Relaxed structures from a DFT study of the step NH3 → NH2* + H* (NH3 dissociates at a bond to H) on bare Ru(0001)

They can include metastable forms, forms that only their symmetry keeps from distorting, and reference structures, such as a clean host or a free molecule. Many lattices were held, and may come from another functional. Learned potentials proposed many of the starting structures, and made any amorphous part.

A slab (3 H, 1 N and 64 Ru atoms), relaxed in r2SCAN+rVV10 with the first 32 atoms held:
68
Lattice="10.788 0 0 -5.394 9.3427 0 0 0 19" pbc="T T F"
Ru 0 1.557 4.75
Ru 2.697 1.557 4.75
Ru 5.394 1.557 4.75
Ru 8.091 1.557 4.75
Ru -1.348 3.893 4.75
Ru 1.349 3.893 4.75
Ru 4.046 3.893 4.75
Ru 6.743 3.893 4.75
Ru -2.697 6.229 4.75
Ru 0 6.229 4.75
Ru 2.697 6.229 4.75
Ru 5.394 6.229 4.75
Ru -4.045 8.564 4.75
Ru -1.348 8.564 4.75
Ru 1.349 8.564 4.75
Ru 4.046 8.564 4.75
Ru 1.349 0.779 6.876
Ru 4.045 0.779 6.876
Ru 6.743 0.779 6.876
Ru 9.44 0.779 6.876
Ru 0 3.114 6.876
Ru 2.697 3.114 6.876
Ru 5.394 3.114 6.876
Ru 8.091 3.114 6.876
Ru -1.348 5.45 6.876
Ru 1.349 5.45 6.876
Ru 4.046 5.45 6.876
Ru 6.743 5.45 6.876
Ru -2.697 7.786 6.876
Ru 0 7.786 6.876
Ru 2.697 7.786 6.876
Ru 5.394 7.786 6.876
Ru -0.004 1.55 8.997
Ru 2.699 1.553 8.998
Ru 5.402 1.553 8.997
Ru 8.1 1.554 9.003
Ru -1.34 3.876 9.008
Ru 1.349 3.894 8.986
Ru 4.051 3.894 9.005
Ru 6.748 3.891 8.992
Ru -2.701 6.229 9.001
Ru 0.019 6.225 8.997
Ru 2.704 6.235 8.994
Ru 5.402 6.221 9.004
Ru -4.036 8.563 8.999
Ru -1.34 8.558 9
Ru 1.356 8.56 8.997
Ru 4.051 8.556 8.998
Ru 1.365 0.768 11.044
Ru 4.051 0.773 11.046
Ru 2.739 3.079 11.027
Ru 5.405 3.108 11.047
Ru -1.392 5.488 11.019
Ru 4.056 5.451 11.045
Ru -2.699 7.797 11.048
Ru -0.002 7.795 11.046
Ru 2.696 7.791 11.046
Ru 5.399 7.785 11.046
Ru 6.734 0.773 11.053
Ru 9.436 0.755 11.066
Ru 8.061 3.113 11.073
Ru 1.331 5.422 11.108
Ru 6.736 5.446 11.05
Ru 0.04 3.155 11.16
H -1.339 2.336 12.122
N 0.685 4.349 12.786
H 1.408 3.964 13.388
H -0.038 4.741 13.385

A slab (3 H, 1 N and 64 Ru atoms), relaxed in rev-vdW-DF2 with the first 32 atoms held:
68
Lattice="10.788 0 0 -5.394 9.3427 0 0 0 19" pbc="T T F"
Ru 0 1.557 4.75
Ru 2.697 1.557 4.75
Ru 5.394 1.557 4.75
Ru 8.091 1.557 4.75
Ru -1.348 3.893 4.75
Ru 1.349 3.893 4.75
Ru 4.046 3.893 4.75
Ru 6.743 3.893 4.75
Ru -2.697 6.229 4.75
Ru 0 6.229 4.75
Ru 2.697 6.229 4.75
Ru 5.394 6.229 4.75
Ru -4.045 8.564 4.75
Ru -1.348 8.564 4.75
Ru 1.349 8.564 4.75
Ru 4.046 8.564 4.75
Ru 1.349 0.779 6.876
Ru 4.045 0.779 6.876
Ru 6.743 0.779 6.876
Ru 9.44 0.779 6.876
Ru 0 3.114 6.876
Ru 2.697 3.114 6.876
Ru 5.394 3.114 6.876
Ru 8.091 3.114 6.876
Ru -1.348 5.45 6.876
Ru 1.349 5.45 6.876
Ru 4.046 5.45 6.876
Ru 6.743 5.45 6.876
Ru -2.697 7.786 6.876
Ru 0 7.786 6.876
Ru 2.697 7.786 6.876
Ru 5.394 7.786 6.876
Ru -0.004 1.551 9.003
Ru 2.697 1.555 9.003
Ru 5.401 1.554 9.002
Ru 8.098 1.556 9.008
Ru -1.342 3.878 9.013
Ru 1.35 3.893 8.993
Ru 4.049 3.894 9.01
Ru 6.747 3.892 8.998
Ru -2.7 6.229 9.006
Ru 0.016 6.227 9.003
Ru 2.703 6.236 9
Ru 5.399 6.222 9.009
Ru -4.038 8.565 9.004
Ru -1.341 8.558 9.006
Ru 1.354 8.561 9.002
Ru 4.049 8.557 9.005
Ru 2.741 3.079 11.045
Ru -1.394 5.487 11.036
Ru 1.364 0.77 11.061
Ru 4.05 0.773 11.061
Ru 6.733 0.773 11.069
Ru 9.435 0.757 11.081
Ru 5.403 3.109 11.062
Ru 8.062 3.114 11.087
Ru 1.331 5.424 11.122
Ru 6.736 5.447 11.066
Ru 4.054 5.451 11.062
Ru -2.7 7.796 11.063
Ru -0.003 7.795 11.063
Ru 2.694 7.791 11.063
Ru 5.398 7.786 11.063
Ru 0.039 3.154 11.173
H -1.341 2.333 12.156
N 0.682 4.352 12.801
H 1.412 3.961 13.408
H -0.048 4.75 13.404

A slab (3 H, 1 N and 64 Ru atoms), relaxed in PBEsol with the first 32 atoms held:
68
Lattice="10.788 0 0 -5.394 9.3427 0 0 0 19" pbc="T T F"
Ru 0 1.557 4.75
Ru 2.697 1.557 4.75
Ru 5.394 1.557 4.75
Ru 8.091 1.557 4.75
Ru -1.348 3.893 4.75
Ru 1.349 3.893 4.75
Ru 4.046 3.893 4.75
Ru 6.743 3.893 4.75
Ru -2.697 6.229 4.75
Ru 0 6.229 4.75
Ru 2.697 6.229 4.75
Ru 5.394 6.229 4.75
Ru -4.045 8.564 4.75
Ru -1.348 8.564 4.75
Ru 1.349 8.564 4.75
Ru 4.046 8.564 4.75
Ru 1.349 0.779 6.876
Ru 4.045 0.779 6.876
Ru 6.743 0.779 6.876
Ru 9.44 0.779 6.876
Ru 0 3.114 6.876
Ru 2.697 3.114 6.876
Ru 5.394 3.114 6.876
Ru 8.091 3.114 6.876
Ru -1.348 5.45 6.876
Ru 1.349 5.45 6.876
Ru 4.046 5.45 6.876
Ru 6.743 5.45 6.876
Ru -2.697 7.786 6.876
Ru 0 7.786 6.876
Ru 2.697 7.786 6.876
Ru 5.394 7.786 6.876
Ru -0.003 1.55 8.979
Ru 2.698 1.554 8.978
Ru 5.403 1.553 8.978
Ru 8.099 1.555 8.983
Ru -1.341 3.878 8.988
Ru 1.35 3.893 8.967
Ru 4.05 3.895 8.985
Ru 6.747 3.892 8.973
Ru -2.7 6.229 8.98
Ru 0.018 6.227 8.979
Ru 2.704 6.236 8.977
Ru 5.401 6.221 8.984
Ru -4.036 8.564 8.979
Ru -1.34 8.558 8.981
Ru 1.357 8.561 8.978
Ru 4.051 8.557 8.979
Ru 1.367 0.769 11.01
Ru 4.05 0.775 11.009
Ru 6.734 0.774 11.018
Ru 9.435 0.757 11.03
Ru 2.74 3.079 10.995
Ru 5.402 3.109 11.011
Ru 8.062 3.112 11.036
Ru 6.735 5.448 11.014
Ru -1.393 5.488 10.987
Ru 4.058 5.452 11.011
Ru -2.699 7.795 11.011
Ru -0.003 7.796 11.011
Ru 2.696 7.794 11.012
Ru 5.399 7.785 11.01
Ru 0.04 3.159 11.115
Ru 1.327 5.418 11.068
H -1.341 2.336 12.078
N 0.674 4.35 12.724
H 1.407 3.96 13.329
H -0.057 4.749 13.326
